Relaxed structures: R-3 CrI3(0001) on Fd-3m Si(111)

1 cell of CrI3(0001) on 3 of Si(111), with [1-210] along [1-21]; the film is strained by −3.5% and −3.5% in the plane and +3.8% along its normal. The learned potential PET-MAD placed the film on the substrate, for up to three pairs of terminations. DFT then relaxed up to 6 Å on each side of the interface, with the rest of the substrate held and the rest of the film rigid, and the same atoms of each slab alone.

The interface (8 Cr, 3 H, 24 I and 48 Si atoms), relaxed in r2SCAN+rVV10:
83
Lattice="0 6.6516 0 -5.7604 -3.3258 0 0 0 64.8" pbc="T T F"
H -3.829 0.006 6.818
H -5.749 3.332 6.818
H -1.909 3.332 6.818
Si -3.832 0.004 8.311
Si -5.752 3.33 8.311
Si -1.911 3.33 8.311
Si -5.753 1.111 9.068
Si -1.913 1.111 9.068
Si -3.833 4.437 9.068
Si -5.751 1.112 11.416
Si -1.911 1.112 11.416
Si -3.831 4.438 11.416
Si -5.751 -1.106 12.196
Si -3.831 2.22 12.196
Si -1.911 5.546 12.196
Si -1.92 -1.109 14.543
Si -3.84 2.217 14.543
Si 0 2.217 14.543
Si -3.84 0 15.327
Si 0 0 15.327
Si -1.92 3.326 15.327
Si -3.84 0 17.678
Si 0 0 17.678
Si -1.92 3.326 17.678
Si -3.84 -2.217 18.462
Si -1.92 1.109 18.462
Si 0 4.434 18.462
Si -3.84 -2.217 20.814
Si -1.92 1.109 20.814
Si 0 4.434 20.814
Si -1.92 -1.109 21.598
Si -3.84 2.217 21.598
Si 0 2.217 21.598
Si -1.92 -1.109 23.95
Si -3.84 2.217 23.95
Si 0 2.217 23.95
Si -3.84 0 24.733
Si 0 0 24.733
Si -1.92 3.326 24.733
Si -3.845 -0.003 27.092
Si -1.927 3.325 27.093
Si -0.004 6.648 27.093
Si -3.85 -2.217 27.878
Si -1.921 1.107 27.871
Si -0.005 4.426 27.875
Si -1.931 1.101 30.241
Si -0.012 4.42 30.246
Si -3.858 -2.224 30.251
Si -3.853 2.207 30.939
Si -1.932 5.534 30.938
Si -0.02 2.206 30.958
I -3.743 -0.06 34.014
I -5.582 3.262 33.981
I -1.79 3.346 33.966
Cr -5.638 1.065 35.591
Cr -3.717 4.392 35.599
I -5.586 -1.112 37.203
I -3.788 2.206 37.195
I -1.795 5.419 37.196
I -5.649 -3.256 40.806
I -3.617 -0.102 40.806
I -1.902 3.213 40.806
Cr -1.802 1.06 42.434
Cr -3.722 4.386 42.422
I -5.636 -1.275 44.05
I -3.623 2.234 44.05
I -1.908 5.549 44.05
I -3.728 0.07 47.722
I -5.742 3.213 47.722
I -1.696 3.224 47.722
Cr -1.802 1.06 49.339
Cr -5.642 1.06 49.35
I -5.748 -1.103 50.967
I -3.716 2.051 50.967
I -1.703 5.559 50.967
I -3.822 -0.113 54.639
I -5.537 3.224 54.639
I -1.808 3.396 54.639
Cr -5.642 1.06 56.255
Cr -3.722 4.386 56.267
I -5.543 -1.092 57.883
I -3.828 2.223 57.883
I -1.796 5.376 57.883

The strained slab of R-3 CrI3(0001) alone (8 Cr and 24 I atoms), relaxed in r2SCAN+rVV10:
32
Lattice="0 6.6516 0 -5.7604 -3.3258 0 0 0 38.4" pbc="T T F"
I -3.791 -0.089 7.238
I -5.571 3.241 7.237
I -1.805 3.358 7.238
Cr -5.643 1.062 8.838
Cr -3.722 4.387 8.844
I -5.576 -1.112 10.446
I -3.792 2.205 10.446
I -1.799 5.417 10.447
I -5.649 -3.255 14.12
I -3.617 -0.101 14.12
I -1.902 3.214 14.12
Cr -1.802 1.061 15.748
Cr -3.723 4.387 15.736
I -5.636 -1.274 17.364
I -1.908 -1.102 17.364
I -3.623 2.235 17.364
I -3.729 0.071 21.036
I -5.742 3.214 21.036
I -1.697 3.225 21.036
Cr -5.643 1.061 22.664
Cr -1.802 1.061 22.652
I -5.748 -1.102 24.28
I -3.716 2.051 24.28
I -1.703 5.56 24.28
I -3.822 -0.112 27.953
I -5.537 3.225 27.953
I -1.809 3.397 27.953
Cr -5.643 1.061 29.569
Cr -3.723 4.387 29.581
I -5.543 -1.091 31.197
I -3.828 2.224 31.197
I -1.796 5.377 31.197
